Relaxed structures from a DFT study of COH adsorbed on Al/Sc-terminated Al3Sc(111)

They can include metastable forms and reference structures, such as a clean host or a free molecule. Learned potentials proposed many of the starting structures, and made any amorphous part.

A slab (Al48CHOSc16), relaxed in rev-vdW-DF2 with the first 32 atoms held:
67
Lattice="11.5808 0 0 -5.7904 10.0292 0 0 0 22.5" pbc="T T F"
Sc 0 0 6
Al 2.895 0 6
Sc 5.79 0 6
Al 8.686 0 6
Al -1.448 2.507 6
Al 1.448 2.507 6
Al 4.343 2.507 6
Al 7.238 2.507 6
Sc -2.895 5.015 6
Al 0 5.015 6
Sc 2.895 5.015 6
Al 5.79 5.015 6
Al -4.343 7.522 6
Al -1.448 7.522 6
Al 1.448 7.522 6
Al 4.343 7.522 6
Al 1.448 0.836 8.364
Al 4.343 0.836 8.364
Al 7.238 0.836 8.364
Al 10.133 0.836 8.364
Sc 0 3.343 8.364
Al 2.895 3.343 8.364
Sc 5.79 3.343 8.364
Al 8.686 3.343 8.364
Al -1.448 5.85 8.364
Al 1.448 5.85 8.364
Al 4.343 5.85 8.364
Al 7.238 5.85 8.364
Sc -2.895 8.358 8.364
Al 0 8.358 8.364
Sc 2.895 8.358 8.364
Al 5.79 8.358 8.364
Sc 8.691 1.671 10.701
Al 4.356 4.177 10.744
Sc 0.002 6.682 10.703
Al -4.335 9.182 10.746
Al -0.006 1.701 10.753
Sc 2.887 1.674 10.778
Al 5.777 1.697 10.793
Al -1.413 4.158 10.758
Al 1.416 4.168 10.75
Al 7.208 4.163 10.766
Al -2.898 6.714 10.764
Al 2.885 6.737 10.762
Sc 5.787 6.688 10.76
Al -1.481 9.192 10.799
Al 1.451 9.193 10.77
Al 4.296 9.178 10.764
Sc 11.557 0 13.037
Sc 2.879 5.042 13.031
Sc 8.684 5.01 13.042
Sc 5.737 0.023 13.167
Al -1.429 2.526 13.244
Al 1.398 2.537 13.18
Al 7.283 2.541 13.17
Al -0.012 4.985 13.247
Al -1.466 7.456 13.167
Al 1.467 7.538 13.235
Al 2.889 10.008 13.249
Al 5.776 4.987 13.268
Al -4.322 7.545 13.266
Al 4.306 7.546 13.274
Al 4.328 2.625 13.361
Al -2.991 9.978 13.389
C 4.13 0.972 14.432
O 5.111 0.364 15.287
H 5.645 1.059 15.721

A slab (Al48CHOSc16), relaxed in rev-vdW-DF2 with the first 32 atoms held:
67
Lattice="11.5808 0 0 -5.7904 10.0292 0 0 0 22.5" pbc="T T F"
Sc 0 0 6
Al 2.895 0 6
Sc 5.79 0 6
Al 8.686 0 6
Al -1.448 2.507 6
Al 1.448 2.507 6
Al 4.343 2.507 6
Al 7.238 2.507 6
Sc -2.895 5.015 6
Al 0 5.015 6
Sc 2.895 5.015 6
Al 5.79 5.015 6
Al -4.343 7.522 6
Al -1.448 7.522 6
Al 1.448 7.522 6
Al 4.343 7.522 6
Al 1.448 0.836 8.364
Al 4.343 0.836 8.364
Al 7.238 0.836 8.364
Al 10.133 0.836 8.364
Sc 0 3.343 8.364
Al 2.895 3.343 8.364
Sc 5.79 3.343 8.364
Al 8.686 3.343 8.364
Al -1.448 5.85 8.364
Al 1.448 5.85 8.364
Al 4.343 5.85 8.364
Al 7.238 5.85 8.364
Sc -2.895 8.358 8.364
Al 0 8.358 8.364
Sc 2.895 8.358 8.364
Al 5.79 8.358 8.364
Sc 2.9 1.668 10.74
Sc 8.69 1.679 10.723
Sc -0.006 6.699 10.737
Sc 5.78 6.687 10.715
Al -1.483 9.179 10.747
Al 0.005 1.705 10.773
Al 5.792 1.693 10.773
Al -1.424 4.176 10.769
Al 1.414 4.165 10.775
Al 4.363 4.173 10.754
Al 7.198 4.157 10.774
Al -2.909 6.722 10.762
Al 2.894 6.714 10.758
Al -4.329 9.173 10.761
Al 1.456 9.195 10.767
Al 4.297 9.177 10.78
Sc 2.896 5.019 13.055
Sc 8.676 5.011 13.055
Sc -0.082 9.989 13.141
Sc 5.778 10.027 13.059
Al 2.823 0.014 13.221
Al 4.383 2.587 13.178
Al -4.344 7.529 13.229
Al -1.471 7.456 13.235
Al 1.535 7.525 13.169
Al 2.89 10.002 13.25
Al -1.437 2.525 13.272
Al 1.427 2.513 13.271
Al 7.219 2.524 13.261
Al -0.015 4.992 13.257
Al 5.79 4.999 13.251
Al 4.331 7.531 13.262
C -1.468 9.192 14.494
H -2.778 8.439 15.744
O -1.925 8.933 15.755

A slab (Al48CHOSc16), relaxed in rev-vdW-DF2 with the first 32 atoms held:
67
Lattice="11.5808 0 0 -5.7904 10.0292 0 0 0 22.5" pbc="T T F"
Sc 0 0 6
Al 2.895 0 6
Sc 5.79 0 6
Al 8.686 0 6
Al -1.448 2.507 6
Al 1.448 2.507 6
Al 4.343 2.507 6
Al 7.238 2.507 6
Sc -2.895 5.015 6
Al 0 5.015 6
Sc 2.895 5.015 6
Al 5.79 5.015 6
Al -4.343 7.522 6
Al -1.448 7.522 6
Al 1.448 7.522 6
Al 4.343 7.522 6
Al 1.448 0.836 8.364
Al 4.343 0.836 8.364
Al 7.238 0.836 8.364
Al 10.133 0.836 8.364
Sc 0 3.343 8.364
Al 2.895 3.343 8.364
Sc 5.79 3.343 8.364
Al 8.686 3.343 8.364
Al -1.448 5.85 8.364
Al 1.448 5.85 8.364
Al 4.343 5.85 8.364
Al 7.238 5.85 8.364
Sc -2.895 8.358 8.364
Al 0 8.358 8.364
Sc 2.895 8.358 8.364
Al 5.79 8.358 8.364
Sc 2.892 1.674 10.727
Sc 8.679 1.666 10.746
Sc 5.795 6.683 10.7
Al -0.009 1.704 10.769
Al 5.786 1.694 10.764
Al -1.424 4.166 10.763
Al 1.418 4.173 10.771
Al 4.373 4.156 10.765
Al 7.207 4.167 10.757
Al -2.899 6.716 10.756
Sc 0.003 6.697 10.751
Al 2.903 6.716 10.764
Al -4.306 9.177 10.763
Al -1.469 9.187 10.759
Al 1.459 9.187 10.757
Al 4.324 9.175 10.761
Sc 0.027 0 13.04
Sc 2.906 4.998 13.046
Sc 8.672 5.019 13.046
Sc 0.009 10.017 13.144
Al 7.179 2.603 13.155
Al 5.778 5.007 13.236
Al -4.343 7.533 13.241
Al -1.567 7.519 13.151
Al 4.369 7.511 13.201
Al 8.803 0.051 13.331
Al -1.413 2.522 13.284
Al 1.454 2.506 13.283
Al 4.348 2.534 13.278
Al -0.001 4.975 13.284
Al 1.445 7.406 13.341
Al -2.917 10.006 13.264
C 1.643 9.091 14.345
O 0.647 9.607 15.245
H 6.779 0.379 15.691

A slab (Al48CHOSc16), relaxed in rev-vdW-DF2 with the first 32 atoms held:
67
Lattice="11.5808 0 0 -5.7904 10.0292 0 0 0 22.5" pbc="T T F"
Sc 0 0 6
Al 2.895 0 6
Sc 5.79 0 6
Al 8.686 0 6
Al -1.448 2.507 6
Al 1.448 2.507 6
Al 4.343 2.507 6
Al 7.238 2.507 6
Sc -2.895 5.015 6
Al 0 5.015 6
Sc 2.895 5.015 6
Al 5.79 5.015 6
Al -4.343 7.522 6
Al -1.448 7.522 6
Al 1.448 7.522 6
Al 4.343 7.522 6
Al 1.448 0.836 8.364
Al 4.343 0.836 8.364
Al 7.238 0.836 8.364
Al 10.133 0.836 8.364
Sc 0 3.343 8.364
Al 2.895 3.343 8.364
Sc 5.79 3.343 8.364
Al 8.686 3.343 8.364
Al -1.448 5.85 8.364
Al 1.448 5.85 8.364
Al 4.343 5.85 8.364
Al 7.238 5.85 8.364
Sc -2.895 8.358 8.364
Al 0 8.358 8.364
Sc 2.895 8.358 8.364
Al 5.79 8.358 8.364
Sc 2.887 1.689 10.746
Sc 8.673 1.672 10.712
Sc 0.004 6.682 10.741
Sc 5.795 6.696 10.724
Al -0.019 1.705 10.76
Al 5.788 1.7 10.755
Al -1.435 4.159 10.759
Al 1.405 4.161 10.752
Al 4.356 4.182 10.761
Al 7.192 4.163 10.78
Al -2.889 6.721 10.775
Al 2.895 6.705 10.77
Al -4.32 9.193 10.768
Al -1.482 9.181 10.775
Al 1.466 9.188 10.754
Al 4.3 9.172 10.774
Sc 5.79 0.01 13.055
Sc 2.812 4.983 13.122
Sc 8.678 5.012 13.057
Sc 5.778 10.018 13.053
Al 1.415 2.43 13.249
Al -1.441 2.517 13.223
Al 4.435 2.52 13.166
Al -0.063 5.016 13.249
Al 5.783 4.992 13.25
Al 1.483 7.607 13.168
Al 2.893 10.016 13.25
Al 7.231 2.518 13.262
Al -4.331 7.537 13.274
Al -1.462 7.526 13.276
Al 4.322 7.539 13.261
Al -2.914 10.004 13.258
C 1.496 4.113 14.501
O 0.99 3.808 15.747
H 1.259 4.511 16.369

A slab (Al48CHOSc16), relaxed in rev-vdW-DF2 with the first 32 atoms held:
67
Lattice="11.5808 0 0 -5.7904 10.0292 0 0 0 22.5" pbc="T T F"
Sc 0 0 6
Al 2.895 0 6
Sc 5.79 0 6
Al 8.686 0 6
Al -1.448 2.507 6
Al 1.448 2.507 6
Al 4.343 2.507 6
Al 7.238 2.507 6
Sc -2.895 5.015 6
Al 0 5.015 6
Sc 2.895 5.015 6
Al 5.79 5.015 6
Al -4.343 7.522 6
Al -1.448 7.522 6
Al 1.448 7.522 6
Al 4.343 7.522 6
Al 1.448 0.836 8.364
Al 4.343 0.836 8.364
Al 7.238 0.836 8.364
Al 10.133 0.836 8.364
Sc 0 3.343 8.364
Al 2.895 3.343 8.364
Sc 5.79 3.343 8.364
Al 8.686 3.343 8.364
Al -1.448 5.85 8.364
Al 1.448 5.85 8.364
Al 4.343 5.85 8.364
Al 7.238 5.85 8.364
Sc -2.895 8.358 8.364
Al 0 8.358 8.364
Sc 2.895 8.358 8.364
Al 5.79 8.358 8.364
Sc 2.89 1.684 10.737
Sc 8.675 1.673 10.716
Al 1.412 4.164 10.747
Sc 0.005 6.683 10.741
Sc 5.794 6.693 10.723
Al -0.013 1.708 10.763
Al 5.789 1.7 10.758
Al -1.434 4.158 10.76
Al 4.35 4.181 10.768
Al 7.191 4.162 10.78
Al -2.891 6.719 10.773
Al 2.897 6.709 10.773
Al -4.319 9.19 10.769
Al -1.481 9.179 10.775
Al 1.468 9.188 10.754
Al 4.303 9.172 10.774
Sc 5.791 0.003 13.055
Sc 2.813 4.973 13.141
Sc 8.673 5.013 13.059
Sc 5.781 10.025 13.055
Al 1.424 2.442 13.239
Al -1.449 2.515 13.229
Al 4.43 2.509 13.169
Al -0.074 5.029 13.219
Al 1.488 7.601 13.18
Al 7.226 2.516 13.262
Al 5.786 4.987 13.25
Al -4.332 7.54 13.272
Al -1.469 7.527 13.271
Al 4.324 7.538 13.261
Al -2.91 10.006 13.258
Al 2.895 10.013 13.251
C 1.422 4.188 14.496
H 0.097 3.463 15.748
O 0.968 3.926 15.758
